Relaxed surfaces of HgBa2B2O6 (Aea2)

Miller indices refer to the conventional cell with roughly a = 6.4 Å, b = 19.2 Å, c = 6.4 Å. A slab's termination, or an adsorbate's site, needn't be the most stable one. Unless it was free, the lattice is the bulk crystal's, which may come from another functional.

A (100) slab (8 B, 8 Ba, 4 Hg and 24 O atoms), relaxed in r2SCAN:
44
Lattice="6.3838 0 0 3.1919 9.4804 0 0 0 27.3184" pbc="T T F"
O 4.521 1.935 8.144
O 3.228 7.619 8.262
O 8.284 5.653 8.556
Hg 6.284 0.04 8.927
Ba 2.418 3.198 8.918
Ba 5.559 6.381 8.911
B 8.523 6.947 8.873
B 5.31 2.623 8.971
O 5.098 3.906 9.423
O 6.439 1.958 9.577
O 7.752 7.626 9.784
O 4.698 7.341 11.137
O 3.193 1.818 11.313
O 1.981 3.822 11.507
B 2.185 2.565 11.996
Ba 2.372 6.322 12.021
Ba 5.593 3.105 12.05
Hg 6.34 9.433 12.062
B 5.367 6.812 12.191
O 5.134 5.577 12.704
O 6.363 7.585 12.863
O 1.479 2.009 13.005
O 4.671 2.009 14.314
O 3.171 7.585 14.455
O 1.943 5.577 14.615
B 8.559 6.812 15.128
B 5.377 2.565 15.322
Ba 2.401 3.105 15.268
Ba 5.564 6.322 15.298
Hg 9.532 9.433 15.256
O 5.172 3.822 15.811
O 6.385 1.818 16.005
O 7.89 7.341 16.181
O 4.56 7.626 17.535
O 3.247 1.958 17.741
O 1.906 3.906 17.895
B 2.118 2.623 18.347
Hg 3.092 0.04 18.391
Ba 5.61 3.198 18.401
Ba 2.367 6.381 18.407
B 5.331 6.947 18.446
O 5.092 5.653 18.763
O 6.42 7.619 19.057
O 1.329 1.935 19.175

A (001) slab (16 B, 16 Ba, 8 Hg and 48 O atoms), relaxed in r2SCAN with the first 44 atoms held:
88
Lattice="6.4227 0 0 0 18.9608 0 0 0 27.06" pbc="T T F"
O 2.269 2.05 11.092
O 5.481 7.431 11.092
O 0.942 11.53 11.092
O 4.154 16.911 11.092
O 3.789 3.858 11.543
O 0.577 5.622 11.543
O 5.846 13.339 11.543
O 2.634 15.102 11.543
B 3.294 2.611 11.772
B 0.083 6.87 11.772
B 6.34 12.091 11.772
B 3.128 16.35 11.772
Ba 6.41 3.129 11.996
Ba 3.199 6.351 11.996
Ba 3.224 12.61 11.996
Ba 0.013 15.832 11.996
Hg 3.211 0 12.729
Hg 0 9.48 12.729
O 3.985 1.857 12.776
O 0.774 7.623 12.776
O 5.649 11.338 12.776
O 2.437 17.104 12.776
O 0.942 2.05 14.284
O 4.154 7.431 14.284
O 2.269 11.53 14.284
O 5.481 16.911 14.284
O 5.846 3.858 14.735
O 2.634 5.622 14.735
O 3.789 13.339 14.735
O 0.577 15.102 14.735
B 6.34 2.611 14.964
B 3.128 6.87 14.964
B 3.294 12.091 14.964
B 0.083 16.35 14.964
Ba 3.224 3.129 15.188
Ba 0.013 6.351 15.188
Ba 6.41 12.61 15.188
Ba 3.199 15.832 15.188
Hg 0 0 15.921
Hg 3.211 9.48 15.921
O 5.649 1.857 15.968
O 2.437 7.623 15.968
O 3.985 11.338 15.968
O 0.774 17.104 15.968
O 0.932 2.031 8.196
O 4.144 7.449 8.196
O 2.279 11.512 8.196
O 5.49 16.929 8.196
O 5.868 3.894 8.715
O 2.656 5.587 8.715
O 3.766 13.374 8.715
O 0.555 15.067 8.715
B 6.304 2.615 8.786
Ba 3.183 3.137 8.778
Ba 6.394 6.343 8.778
B 3.093 6.866 8.786
B 3.33 12.095 8.786
Ba 0.029 12.618 8.778
Ba 3.24 15.824 8.778
B 0.119 16.346 8.786
Hg 0 0 9.566
Hg 3.211 9.48 9.566
O 5.503 1.801 9.688
O 2.292 7.679 9.688
O 4.131 11.282 9.688
O 0.92 17.16 9.688
O 2.166 2.125 17.682
O 5.378 7.355 17.682
O 1.045 11.605 17.682
O 4.257 16.836 17.682
O 3.76 3.901 17.958
O 0.549 5.579 17.958
O 5.874 13.382 17.958
O 2.663 15.06 17.958
Ba 6.301 3.132 18.216
Ba 3.09 6.348 18.216
Ba 3.333 12.612 18.216
Ba 0.122 15.829 18.216
B 3.279 2.65 18.25
B 0.068 6.83 18.25
B 6.355 12.13 18.25
B 3.143 16.311 18.25
Hg 3.211 0 19.071
O 4.079 1.858 19.111
O 0.868 7.622 19.111
Hg 0 9.48 19.071
O 5.555 11.339 19.111
O 2.344 17.103 19.111
